Relaxed structures from a DFT study of In on Zr's site in HfZrO4 (P-1)

They can include metastable forms and reference structures, such as a clean host or a free molecule. Learned potentials proposed many of the starting structures, and made any amorphous part.

A periodic cell (Hf12InO48Zr11, charge -1), relaxed in r2SCAN:
72
Lattice="-6.0065 5.1987 -5.2178 -6.0416 -5.2094 -5.2139 -3.3502 0.0228 10.493" pbc="T T T"
O -8.45 -0.894 -7.019
In -10.246 0.169 -6.733
Hf -7.362 -2.396 -6.301
Hf -7.375 2.796 -6.288
O -9.079 1.781 -5.992
O -10.947 -1.3 -5.276
O -6.27 -3.946 -5.109
O -6.257 1.264 -5.096
O -11.436 1.308 -5.029
O -8.107 -1.76 -4.386
O -8.088 3.458 -4.38
Hf -9.846 -2.807 -4.114
Hf -9.815 2.371 -4.126
Zr -12.047 -0.215 -3.677
Zr -6.917 -0.238 -3.684
O -8.648 0.86 -3.396
O -10.462 -1.355 -2.681
O -5.316 -1.363 -2.711
O -5.348 3.801 -2.724
O -5.882 -3.84 -2.507
O -5.83 1.334 -2.471
O -10.949 1.349 -2.443
O -7.629 -0.881 -1.762
O -2.496 -0.857 -1.785
O -7.628 4.338 -1.756
O -12.772 -0.862 -1.742
Zr -14.51 0.226 -1.465
Zr -9.361 0.22 -1.476
Zr -4.24 0.221 -1.5
Hf -6.45 -2.413 -1.066
Hf -6.452 2.826 -1.058
O -8.206 -3.449 -0.784
O -8.173 1.745 -0.775
O -3.054 1.748 -0.799
O -10.039 -1.273 -0.071
O -4.899 -1.268 -0.093
O -5.372 1.277 0.136
O -10.493 1.289 0.156
O -7.223 -1.736 0.838
O -7.216 3.468 0.846
O -12.358 -1.746 0.856
Hf -8.939 -2.809 1.122
Hf -8.929 2.397 1.127
Zr -6.031 -0.221 1.541
Zr -0.887 -0.215 1.536
Zr -11.167 -0.216 1.57
O -7.79 -4.334 1.826
O -12.872 0.894 1.78
O -7.76 0.881 1.826
O -2.644 0.864 1.801
O -4.449 -1.356 2.521
O -9.529 -1.35 2.53
O -9.563 3.862 2.536
O -10.089 -3.833 2.772
O -10.056 1.375 2.778
O -4.94 1.369 2.753
O -6.741 -0.854 3.469
Zr -8.487 0.228 3.749
Zr -3.348 0.232 3.726
Hf -5.582 -2.378 4.173
Hf -5.569 2.827 4.173
O -7.319 -3.428 4.431
O -7.292 1.754 4.448
O -4.008 -1.265 5.14
O -9.14 -1.265 5.166
O -9.124 3.936 5.156
O -4.48 1.29 5.368
O -6.33 -1.72 6.069
Hf -8.052 -2.814 6.366
Hf -8.044 2.4 6.359
Zr -5.141 -0.206 6.78
O -6.874 0.89 7.065

A periodic cell (Hf12InO48Zr11, charge +1), relaxed in r2SCAN:
72
Lattice="-6.0065 5.1987 -5.2178 -6.0416 -5.2094 -5.2139 -3.3502 0.0228 10.493" pbc="T T T"
O -8.488 -0.87 -7.016
O -9.151 1.815 -6.944
In -10.361 0.022 -6.678
Hf -7.397 -2.405 -6.284
O -10.988 -1.364 -5.244
O -6.294 -3.932 -5.098
O -11.266 1.292 -5.054
O -6.28 1.279 -5.123
O -8.181 3.323 -4.559
O -8.126 -1.764 -4.379
Hf -9.856 -2.825 -4.097
Hf -4.782 -2.761 -4.097
Hf -9.913 2.438 -3.971
Zr -12.052 -0.239 -3.651
Zr -6.96 -0.209 -3.687
O -8.702 0.866 -3.46
O -10.478 -1.356 -2.666
O -5.35 -1.336 -2.686
O -5.374 3.803 -2.744
O -5.837 -3.892 -2.541
O -5.845 1.327 -2.484
O -10.973 1.356 -2.391
O -7.684 4.245 -1.856
O -12.813 -0.931 -1.789
O -7.659 -0.909 -1.783
O -2.454 -0.791 -1.776
Zr -9.377 0.198 -1.471
Zr -4.237 0.225 -1.489
Zr -14.493 0.245 -1.437
Hf -6.436 -2.408 -1.078
Hf -6.485 2.785 -1.069
O -8.176 1.705 -0.766
O -3.073 1.763 -0.782
O -8.127 -3.535 -0.746
O -10.022 -1.289 -0.059
O -4.861 -1.31 -0.08
O -5.381 1.247 0.138
O -10.477 1.268 0.196
O -7.205 -1.724 0.791
O -12.417 -1.603 0.846
O -7.269 3.535 0.788
Hf -8.903 -2.815 1.128
Hf -8.91 2.392 1.124
Zr -0.955 -0.264 1.483
Zr -6.043 -0.22 1.547
Zr -11.069 -0.252 1.605
O -2.663 0.822 1.79
O -7.702 -4.242 1.924
O -7.705 0.913 1.862
O -12.577 1.289 2.136
O -9.538 -1.338 2.534
O -9.553 3.869 2.533
O -4.471 -1.349 2.576
O -10.046 -3.815 2.788
O -9.971 1.366 2.773
O -4.926 1.356 2.784
O -6.802 -0.964 3.435
Zr -3.341 0.225 3.75
Zr -8.45 0.224 3.775
Hf -10.63 2.863 4.086
Hf -5.564 2.834 4.19
Hf -5.604 -2.386 4.259
O -7.249 1.715 4.51
O -7.217 -3.611 4.703
O -9.149 3.944 5.143
O -9.152 -1.279 5.186
O -4.035 -1.274 5.158
O -4.447 1.312 5.391
O -6.409 -1.607 6.058
Hf -8.05 2.398 6.362
Zr -5.149 -0.166 6.787
O -6.849 0.965 7.111

A periodic cell (Hf12InO48Zr11, charge +3), relaxed in r2SCAN:
72
Lattice="-6.0065 5.1987 -5.2178 -6.0416 -5.2094 -5.2139 -3.3502 0.0228 10.493" pbc="T T T"
O -9.013 -0.1 -7.656
In -10.628 0.245 -6.494
Hf -7.372 2.766 -6.299
Hf -7.259 -2.574 -6.229
O -9.15 1.799 -6.022
O -10.978 -1.317 -5.221
O -6.282 -3.941 -5.109
O -6.244 1.264 -5.119
O -11.52 1.357 -4.945
O -8.162 -1.609 -4.587
O -8.118 3.462 -4.399
Hf -9.826 -2.784 -4.126
Hf -4.748 -2.743 -4.098
Hf -9.85 2.406 -4.092
Zr -6.901 -0.197 -3.708
Zr -12.043 -0.241 -3.602
O -8.623 0.916 -3.415
O -10.443 -1.376 -2.669
O -5.31 -1.308 -2.695
O -5.353 3.822 -2.701
O -5.836 -3.788 -2.542
O -5.807 1.342 -2.491
O -10.935 1.34 -2.431
O -7.664 -0.937 -1.855
O -2.494 -0.865 -1.759
O -7.631 4.305 -1.77
O -12.763 -0.939 -1.717
Zr -9.329 0.222 -1.536
Zr -4.239 0.22 -1.501
Zr -14.486 0.145 -1.43
Hf -6.441 2.779 -1.058
Hf -6.488 -2.353 -1.045
O -3.054 1.842 -0.892
O -8.117 1.697 -0.76
O -8.154 -3.522 -0.724
O -9.926 -1.326 -0.106
O -4.926 -1.263 -0.08
O -10.419 1.278 0.094
O -5.326 1.285 0.14
O -12.297 -1.718 0.849
O -7.284 -1.678 0.833
O -7.236 3.494 0.848
Hf -8.905 -2.879 1.14
Hf -8.905 2.418 1.132
Zr -10.897 -0.241 1.376
Zr -0.908 -0.256 1.539
Zr -6.011 -0.205 1.552
O -12.674 0.825 1.75
O -2.594 0.926 1.804
O -7.731 -4.309 1.928
O -7.758 0.873 1.856
O -4.457 -1.349 2.54
O -9.549 3.828 2.566
O -9.736 -1.404 2.652
O -10.049 -3.92 2.788
O -10.052 1.33 2.752
O -4.925 1.335 2.756
O -6.794 -0.943 3.477
Zr -3.347 0.209 3.732
Zr -8.466 0.242 3.771
Hf -5.565 -2.41 4.184
Hf -5.509 2.765 4.174
O -7.248 1.717 4.48
O -7.256 -3.552 4.592
O -9.085 -1.312 5.212
O -4.024 -1.289 5.151
O -9.13 3.913 5.186
O -4.444 1.273 5.384
O -6.31 -1.798 6.145
Hf -8.016 2.425 6.375
Zr -5.11 -0.219 6.801
O -6.841 0.886 7.051

A periodic cell (Hf12InO48Zr11, charge +2, atomic moments summing to 0.9 μB), relaxed in r2SCAN:
72
Lattice="-6.0065 5.1987 -5.2178 -6.0416 -5.2094 -5.2139 -3.3502 0.0228 10.493" pbc="T T T"
O -8.506 -0.818 -7.018
O -9.142 1.868 -6.979
In -10.387 0.015 -6.67
Hf -7.415 -2.398 -6.3
O -10.993 -1.377 -5.242
O -6.323 -3.927 -5.118
O -11.243 1.288 -5.065
O -6.275 1.284 -5.119
O -8.175 3.332 -4.571
O -8.143 -1.755 -4.407
Hf -9.861 -2.828 -4.095
Hf -4.848 -2.755 -4.124
Hf -9.907 2.446 -3.97
Zr -6.974 -0.206 -3.687
Zr -12.05 -0.244 -3.648
O -8.698 0.877 -3.458
O -10.475 -1.36 -2.667
O -5.364 -1.34 -2.689
O -5.377 3.798 -2.738
O -5.815 -3.901 -2.555
O -5.841 1.322 -2.484
O -10.971 1.352 -2.395
O -7.694 4.234 -1.861
O -12.807 -0.93 -1.782
O -7.668 -0.922 -1.791
O -2.487 -0.866 -1.803
Zr -9.374 0.193 -1.474
Zr -4.271 0.215 -1.491
Zr -14.481 0.251 -1.44
Hf -6.441 -2.41 -1.076
Hf -6.493 2.781 -1.067
O -8.178 1.695 -0.757
O -3.072 1.737 -0.805
O -8.116 -3.546 -0.738
O -10.017 -1.289 -0.054
O -4.863 -1.313 -0.08
O -5.382 1.242 0.138
O -10.482 1.267 0.199
O -7.203 -1.722 0.795
O -7.274 3.54 0.788
O -12.408 -1.601 0.868
Hf -8.897 -2.819 1.127
Hf -8.901 2.392 1.126
Zr -0.959 -0.266 1.49
Zr -11.041 -0.249 1.593
Zr -6.039 -0.214 1.551
O -2.656 0.832 1.795
O -7.694 -4.235 1.934
O -7.704 0.909 1.872
O -12.535 1.412 2.139
O -9.549 -1.348 2.543
O -9.543 3.873 2.545
O -4.475 -1.349 2.58
O -10.061 -3.831 2.782
O -9.968 1.363 2.778
O -4.928 1.353 2.784
O -6.801 -0.972 3.464
Zr -3.342 0.223 3.75
Zr -8.441 0.229 3.779
Hf -10.563 2.855 4.113
Hf -5.593 -2.409 4.246
Hf -5.559 2.831 4.189
O -7.248 1.722 4.517
O -7.217 -3.615 4.723
O -9.166 -1.274 5.182
O -4.051 -1.281 5.169
O -9.129 3.954 5.156
O -4.443 1.312 5.385
O -6.43 -1.619 6.071
Hf -8.037 2.397 6.373
Zr -5.12 -0.156 6.784
O -6.842 0.938 7.104

A periodic cell (Hf24InO96Zr23, charge -1), relaxed in r2SCAN:
144
Lattice="4.2063 -10.4216 -5.2528 -4.2767 -10.3946 5.2606 -6.9153 -0.0147 -10.4522" pbc="T T T"
Zr -3.591 -10.649 -14.169
O -2.552 -9.062 -13
O -4.337 -11.306 -12.252
O -4.304 -6.106 -12.259
In -0.909 -10.255 -12.005
Hf -3.12 -7.639 -11.555
Hf -3.157 -12.813 -11.549
O -4.885 -13.893 -11.26
O -4.874 -8.68 -11.266
O -6.741 -16.902 -10.561
O -6.724 -11.702 -10.56
O -6.706 -6.499 -10.565
O -6.681 -1.294 -10.571
O -1.613 -11.73 -10.548
O -2.1 -9.109 -10.297
O -3.925 -17.358 -9.656
O -3.923 -12.161 -9.646
O -3.902 -6.953 -9.649
Hf -5.643 -18.456 -9.353
Hf -5.63 -13.238 -9.36
Hf -5.611 -8.034 -9.365
Hf -0.48 -8.049 -9.394
Hf -5.596 -2.834 -9.362
Zr -7.858 -15.854 -8.915
Zr -2.73 -15.85 -8.943
Zr -7.847 -10.643 -8.921
Zr -2.71 -10.638 -8.946
Zr -7.826 -5.441 -8.921
Zr -2.697 -5.447 -8.947
O -4.463 -14.75 -8.657
O -4.457 -9.55 -8.655
O 0.692 -9.559 -8.669
O -4.429 -4.348 -8.657
O -1.123 -11.778 -7.954
O -1.114 -6.574 -7.965
O -6.262 -1.413 -7.958
O -6.267 -16.975 -7.941
O -6.266 -11.776 -7.945
O -6.245 -6.577 -7.947
O -6.768 -14.267 -7.708
O -1.633 -14.264 -7.73
O -6.756 -9.065 -7.711
O -1.609 -9.072 -7.712
O -6.734 -3.881 -7.707
O -3.44 -16.475 -7.015
O -8.568 -11.288 -6.999
O -3.433 -11.291 -7.011
O 1.705 -11.298 -7.037
O -8.55 -6.083 -7.003
O -3.413 -6.094 -7.02
Zr -0.026 -10.2 -6.751
Zr -5.181 -15.399 -6.732
Zr -5.164 -10.194 -6.736
Zr -5.145 -4.993 -6.734
Hf -2.308 -18.023 -6.306
Hf -7.401 -12.806 -6.293
Hf -2.263 -12.804 -6.315
Hf -7.384 -7.601 -6.296
Hf -2.243 -7.606 -6.315
O -4.009 -19.036 -5.999
O -9.121 -13.88 -6.012
O -3.985 -13.875 -6.029
O -9.116 -8.654 -6.034
O -3.963 -8.678 -6.029
O 1.166 -8.676 -6.047
O -3.952 -3.477 -6.029
O -5.849 -16.883 -5.321
O -0.709 -16.9 -5.342
O -5.828 -11.697 -5.331
O -0.691 -11.698 -5.341
O -5.807 -6.492 -5.329
O -0.674 -6.497 -5.347
O -6.308 -14.336 -5.093
O -1.173 -14.343 -5.115
O -6.281 -9.128 -5.104
O -1.154 -9.141 -5.109
O -6.274 -3.938 -5.098
O -1.127 -3.949 -5.111
O -3.026 -17.352 -4.396
O -8.149 -12.167 -4.398
O -3.009 -12.157 -4.413
O 2.118 -12.165 -4.433
O -2.995 -6.954 -4.412
O 2.135 -6.959 -4.435
O -2.974 -1.758 -4.412
Hf -4.734 -13.229 -4.127
Hf 0.4 -13.233 -4.147
Hf -4.719 -8.024 -4.127
Hf 0.415 -8.032 -4.145
Hf -4.708 -2.81 -4.133
Zr -1.834 -15.842 -3.705
Zr -6.959 -10.635 -3.685
Zr -1.819 -10.639 -3.702
Zr -1.805 -5.434 -3.705
O -8.665 -9.527 -3.474
O 1.563 -14.751 -3.441
O -3.564 -14.741 -3.419
O 1.57 -9.551 -3.446
O -3.546 -9.537 -3.424
O -3.535 -4.34 -3.424
O -0.251 -16.977 -2.729
O -5.327 -11.773 -2.72
O -0.237 -11.775 -2.729
O -5.352 -6.556 -2.72
O -0.219 -6.569 -2.73
O -0.763 -19.462 -2.498
O -5.87 -14.262 -2.477
O -0.739 -14.259 -2.492
O -0.728 -9.055 -2.493
O -5.844 -9.048 -2.481
O -0.704 -3.855 -2.495
O -2.554 -16.484 -1.778
O -7.594 -11.299 -1.779
O -2.536 -11.282 -1.78
O -2.524 -6.081 -1.783
Zr -4.29 -15.394 -1.499
Zr 0.842 -15.394 -1.515
Zr -4.277 -10.191 -1.503
Zr 0.861 -10.189 -1.52
Zr -4.261 -4.984 -1.505
Zr 0.885 -4.992 -1.523
Hf -1.388 -18.002 -1.077
Hf -6.5 -12.797 -1.063
Hf -1.374 -12.8 -1.077
Hf -1.358 -7.596 -1.079
Hf -1.336 -2.39 -1.079
O -3.094 -13.871 -0.791
O -3.078 -8.668 -0.796
O -3.058 -3.466 -0.795
O -4.927 -11.688 -0.087
O -0.305 -19.54 0.109
O -0.287 -14.335 0.124
O -5.395 -9.131 0.14
O -0.272 -9.131 0.122
O -0.248 -3.93 0.12
O -2.123 -12.152 0.826
O -2.108 -6.946 0.822
Hf -3.845 -13.223 1.114
Hf -3.832 -8.017 1.105
Zr -6.066 -10.628 1.547
O -2.676 -14.739 1.816
O -2.665 -9.535 1.805
O -4.478 -11.76 2.525
Zr -3.385 -10.173 3.732

A periodic cell (Hf24InO96Zr23, charge +1), relaxed in r2SCAN:
144
Lattice="4.2063 -10.4216 -5.2528 -4.2767 -10.3946 5.2606 -6.9153 -0.0147 -10.4522" pbc="T T T"
Zr -3.62 -10.654 -14.193
O -2.469 -9.084 -13.039
O -4.33 -11.318 -12.274
O -4.309 -6.123 -12.263
In -1.008 -10.404 -11.957
Hf -3.199 -12.851 -11.552
Hf -3.103 -7.631 -11.573
O -4.893 -13.932 -11.256
O -4.81 -8.714 -11.255
O -6.74 -16.926 -10.57
O -6.723 -11.708 -10.566
O -6.692 -6.503 -10.564
O -6.696 -1.291 -10.58
O -1.656 -11.787 -10.52
O -1.921 -9.126 -10.341
O -3.986 -17.267 -9.703
O -3.954 -12.155 -9.657
O -3.862 -6.966 -9.663
Hf -5.701 -18.373 -9.361
Hf -5.653 -13.24 -9.358
Hf -5.595 -8.033 -9.364
Hf -5.606 -2.831 -9.375
Hf -0.564 -7.98 -9.264
Zr -2.747 -15.83 -8.957
Zr -7.887 -15.832 -8.918
Zr -2.723 -10.665 -8.935
Zr -7.845 -10.642 -8.927
Zr -7.826 -5.457 -8.929
Zr -2.72 -5.418 -8.948
O 0.647 -9.55 -8.761
O -4.42 -4.316 -8.653
O -4.465 -14.724 -8.643
O -4.424 -9.535 -8.648
O -1.127 -11.772 -7.96
O -6.262 -1.415 -7.972
O -6.289 -16.944 -7.942
O -6.267 -11.765 -7.942
O -6.238 -6.575 -7.949
O -1.136 -6.565 -7.937
O -6.776 -14.251 -7.71
O -1.617 -14.258 -7.743
O -6.743 -9.065 -7.707
O -1.628 -9.057 -7.701
O -6.747 -3.889 -7.713
O 1.693 -11.288 -7.066
O -8.6 -6.178 -7.051
O -4.074 -19.016 -6.985
O -3.399 -16.428 -7.021
O -8.594 -11.326 -7.042
O -3.432 -11.303 -7.026
O -3.425 -6.087 -7.025
Zr -0.037 -10.213 -6.766
Zr -5.17 -15.386 -6.738
Zr -5.164 -10.197 -6.741
Zr -5.16 -5 -6.734
Hf -7.403 -12.79 -6.298
Hf -2.256 -12.813 -6.319
Hf -7.382 -7.612 -6.274
Hf -2.259 -7.594 -6.289
O 1.157 -8.691 -6.068
O -9.1 -13.886 -5.985
O -3.985 -13.87 -6.032
O -3.958 -8.684 -6.027
O -3.96 -3.475 -6.028
O -9.014 -8.824 -5.818
O -0.72 -16.907 -5.373
O -0.686 -11.702 -5.354
O -5.815 -16.908 -5.321
O -5.816 -11.713 -5.322
O -5.819 -6.515 -5.332
O -0.671 -6.484 -5.345
O -1.177 -14.363 -5.125
O -6.312 -14.336 -5.094
O -6.265 -9.157 -5.09
O -1.145 -9.141 -5.113
O -6.28 -3.952 -5.106
O -1.131 -3.93 -5.113
O -3.106 -17.486 -4.584
O 2.104 -12.159 -4.454
O 2.121 -6.934 -4.472
O -2.994 -12.18 -4.412
O -8.201 -12.032 -4.41
O -2.988 -6.95 -4.412
O -2.99 -1.751 -4.424
Hf 0.412 -8.027 -4.153
Hf -4.713 -13.249 -4.14
Hf 0.393 -13.25 -4.15
Hf -4.689 -8.044 -4.142
Hf -4.708 -2.826 -4.128
Zr -1.874 -15.89 -3.756
Zr -6.854 -10.676 -3.666
Zr -1.795 -10.649 -3.713
Zr -1.787 -5.426 -3.703
O -3.589 -14.802 -3.458
O 1.572 -14.745 -3.436
O -3.509 -9.553 -3.437
O 1.588 -9.528 -3.444
O -3.524 -4.34 -3.429
O -8.355 -9.133 -3.139
O -0.283 -16.988 -2.757
O -5.332 -11.776 -2.727
O -0.217 -11.795 -2.731
O -5.34 -6.564 -2.734
O -0.209 -6.569 -2.73
O -0.762 -19.474 -2.513
O -5.861 -14.257 -2.471
O -0.766 -14.299 -2.519
O -5.755 -9.06 -2.501
O -0.711 -9.064 -2.495
O -0.703 -3.852 -2.497
O -2.606 -16.551 -1.863
O -7.621 -11.282 -1.792
O -2.521 -11.303 -1.797
O -2.521 -6.088 -1.794
Zr -4.286 -15.381 -1.491
Zr 0.829 -15.412 -1.544
Zr -4.23 -10.202 -1.5
Zr 0.872 -10.191 -1.517
Zr -4.236 -4.967 -1.516
Zr 0.885 -4.986 -1.516
Hf -6.407 -7.563 -1.18
Hf -1.411 -18.02 -1.1
Hf -1.362 -12.814 -1.092
Hf -1.344 -7.595 -1.086
Hf -1.344 -2.384 -1.096
Hf -6.518 -12.804 -1.05
O -3.085 -13.889 -0.799
O -3.057 -8.689 -0.784
O -3.06 -3.462 -0.802
O -4.938 -11.683 -0.095
O -0.31 -19.523 0.099
O -0.299 -14.347 0.111
O -5.417 -9.117 0.102
O -0.242 -9.125 0.119
O -0.246 -3.925 0.113
O -2.136 -12.129 0.796
O -2.122 -6.93 0.787
Hf -3.847 -13.205 1.109
Hf -3.826 -8.021 1.094
Zr -6.079 -10.613 1.526
O -2.677 -14.716 1.829
O -2.63 -9.476 1.86
O -4.485 -11.75 2.515
Zr -3.382 -10.185 3.737

A periodic cell (Hf12InO48Zr11, charge +1), relaxed in HSE06:
72
Lattice="-6.0065 5.1987 -5.2178 -6.0416 -5.2094 -5.2139 -3.3502 0.0228 10.493" pbc="T T T"
O -8.511 -0.883 -7.045
O -9.154 1.788 -6.958
In -10.373 0.016 -6.68
Hf -7.398 -2.403 -6.29
O -10.997 -1.361 -5.237
O -6.293 -3.938 -5.098
O -6.277 1.27 -5.117
O -11.259 1.288 -5.041
O -8.172 3.34 -4.554
O -8.123 -1.748 -4.392
Hf -9.849 -2.829 -4.091
Hf -4.778 -2.762 -4.101
Hf -9.904 2.445 -3.966
Zr -6.961 -0.208 -3.683
Zr -12.056 -0.238 -3.64
O -8.684 0.874 -3.443
O -10.49 -1.346 -2.667
O -5.361 -1.327 -2.69
O -5.39 3.806 -2.745
O -5.83 -3.899 -2.548
O -5.833 1.318 -2.482
O -10.956 1.348 -2.388
O -7.702 4.235 -1.872
O -12.829 -0.936 -1.801
O -7.674 -0.914 -1.799
O -2.473 -0.801 -1.794
Zr -9.372 0.195 -1.475
Zr -4.234 0.224 -1.493
Zr -14.489 0.246 -1.441
Hf -6.431 -2.409 -1.081
Hf -6.491 2.782 -1.068
O -8.181 1.688 -0.758
O -3.074 1.746 -0.773
O -8.126 -3.55 -0.738
O -10.022 -1.282 -0.062
O -4.864 -1.3 -0.083
O -5.376 1.239 0.145
O -10.476 1.261 0.197
O -7.204 -1.711 0.784
O -12.41 -1.592 0.839
O -7.264 3.547 0.785
Hf -8.903 -2.819 1.13
Hf -8.91 2.39 1.127
Zr -0.95 -0.258 1.49
Zr -11.074 -0.246 1.603
Zr -6.047 -0.217 1.552
O -2.639 0.83 1.81
O -7.687 -4.238 1.939
O -7.691 0.918 1.877
O -12.562 1.302 2.149
O -9.558 -1.327 2.531
O -9.564 3.879 2.532
O -4.485 -1.335 2.572
O -10.034 -3.828 2.788
O -4.912 1.348 2.787
O -9.962 1.356 2.778
O -6.817 -0.962 3.423
Zr -3.339 0.223 3.746
Zr -8.449 0.227 3.772
Hf -10.633 2.866 4.09
Hf -5.566 2.836 4.191
Hf -5.607 -2.381 4.255
O -7.251 1.702 4.517
O -7.222 -3.617 4.697
O -9.151 3.955 5.144
O -9.154 -1.269 5.181
O -4.036 -1.265 5.154
O -4.445 1.301 5.392
O -6.404 -1.596 6.049
Hf -8.046 2.395 6.366
Zr -5.151 -0.167 6.79
O -6.833 0.967 7.125

A periodic cell (Hf12InO48Zr11, charge -1), relaxed in HSE06:
72
Lattice="-6.0065 5.1987 -5.2178 -6.0416 -5.2094 -5.2139 -3.3502 0.0228 10.493" pbc="T T T"
O -8.464 -0.903 -7.038
In -10.25 0.171 -6.737
Hf -7.357 -2.398 -6.304
Hf -7.368 2.802 -6.293
O -9.076 1.774 -5.981
O -10.952 -1.293 -5.274
O -6.266 -3.955 -5.104
O -6.256 1.255 -5.093
O -11.44 1.306 -5.013
O -8.104 -1.748 -4.396
O -8.086 3.47 -4.39
Hf -9.842 -2.811 -4.109
Hf -9.818 2.372 -4.113
Zr -12.05 -0.209 -3.666
Zr -6.918 -0.236 -3.68
O -8.632 0.863 -3.385
O -5.33 -1.353 -2.715
O -10.475 -1.346 -2.685
O -5.362 3.807 -2.728
O -5.874 -3.849 -2.507
O -5.818 1.323 -2.471
O -10.939 1.339 -2.438
O -12.789 -0.867 -1.754
O -7.646 -0.887 -1.777
O -2.514 -0.86 -1.8
O -7.646 4.333 -1.773
Zr -14.511 0.223 -1.468
Zr -9.362 0.221 -1.483
Zr -4.243 0.22 -1.505
Hf -6.45 -2.415 -1.068
Hf -6.454 2.825 -1.066
O -8.21 -3.463 -0.777
O -8.177 1.731 -0.768
O -3.056 1.736 -0.794
O -10.039 -1.265 -0.079
O -4.902 -1.258 -0.097
O -5.368 1.269 0.142
O -10.486 1.282 0.158
O -7.222 -1.721 0.832
O -7.209 3.483 0.837
O -12.352 -1.737 0.851
Hf -8.941 -2.808 1.126
Hf -8.927 2.398 1.13
Zr -6.031 -0.221 1.546
Zr -0.884 -0.214 1.538
Zr -11.165 -0.213 1.566
O -7.778 -4.328 1.841
O -12.851 0.895 1.791
O -7.743 0.885 1.841
O -2.626 0.866 1.815
O -9.544 -1.337 2.53
O -4.463 -1.341 2.522
O -9.572 3.874 2.529
O -10.079 -3.844 2.773
O -10.045 1.363 2.779
O -4.93 1.359 2.755
O -6.758 -0.857 3.457
Zr -8.485 0.228 3.745
Zr -3.349 0.232 3.72
Hf -5.582 -2.379 4.169
Hf -5.57 2.829 4.169
O -7.321 -3.442 4.438
O -7.294 1.741 4.457
O -4.01 -1.256 5.134
O -9.143 -1.255 5.163
O -9.123 3.946 5.154
O -4.478 1.281 5.371
O -6.325 -1.709 6.063
Hf -8.05 -2.82 6.371
Hf -8.045 2.401 6.362
Zr -5.139 -0.207 6.784
O -6.858 0.891 7.077

A periodic cell (Hf12InO48Zr11, net moment 1 μB), relaxed in HSE06:
72
Lattice="-6.0065 5.1987 -5.2178 -6.0416 -5.2094 -5.2139 -3.3502 0.0228 10.493" pbc="T T T"
O -8.472 -0.875 -7.007
In -10.323 0.088 -6.771
Hf -7.368 -2.398 -6.299
O -9.01 1.694 -5.981
O -10.968 -1.316 -5.283
O -6.265 -3.948 -5.099
O -6.268 1.27 -5.1
O -11.383 1.309 -5.03
O -8.109 -1.759 -4.393
O -8.093 3.468 -4.426
Hf -9.849 -2.817 -4.112
Hf -9.856 2.422 -4.041
Zr -12.05 -0.215 -3.681
Zr -6.921 -0.242 -3.691
O -8.65 0.872 -3.46
O -5.341 -1.36 -2.707
O -10.476 -1.338 -2.694
O -5.39 3.783 -2.743
O -5.882 -3.86 -2.497
O -5.817 1.304 -2.475
O -10.934 1.356 -2.435
O -2.549 -0.97 -1.809
O -12.779 -0.859 -1.763
O -7.658 -0.876 -1.792
O -7.658 4.324 -1.78
Zr -9.379 0.205 -1.486
Zr -4.248 0.208 -1.5
Zr -14.48 0.258 -1.472
Hf -6.466 -2.411 -1.069
Hf -6.474 2.805 -1.071
O -8.208 -3.462 -0.77
O -8.197 1.725 -0.787
O -3.049 1.709 -0.794
O -10.042 -1.26 -0.081
O -4.877 -1.292 -0.095
O -5.374 1.249 0.133
O -10.496 1.28 0.165
O -7.218 -1.715 0.825
O -7.217 3.482 0.83
O -12.354 -1.724 0.866
Hf -8.945 -2.799 1.127
Hf -8.926 2.394 1.119
Zr -6.045 -0.21 1.55
Zr -0.913 -0.214 1.535
Zr -11.169 -0.202 1.58
O -7.758 -4.305 1.844
O -7.746 0.885 1.838
O -2.637 0.865 1.823
O -12.846 0.932 1.851
O -9.559 -1.331 2.534
O -4.467 -1.326 2.543
O -9.55 3.891 2.541
O -10.076 -3.849 2.779
O -10.032 1.386 2.781
O -4.933 1.365 2.759
O -6.763 -0.858 3.455
Zr -8.482 0.222 3.745
Zr -3.35 0.243 3.734
Hf -5.584 -2.368 4.193
Hf -5.574 2.832 4.172
Hf -10.574 2.892 4.185
O -7.309 -3.438 4.463
O -7.299 1.744 4.465
O -4.011 -1.25 5.15
O -9.148 -1.247 5.166
O -9.089 3.967 5.154
O -4.48 1.286 5.378
O -6.335 -1.693 6.062
Hf -8.059 -2.809 6.378
Hf -8.024 2.383 6.373
Zr -5.134 -0.208 6.783
O -6.843 0.885 7.1
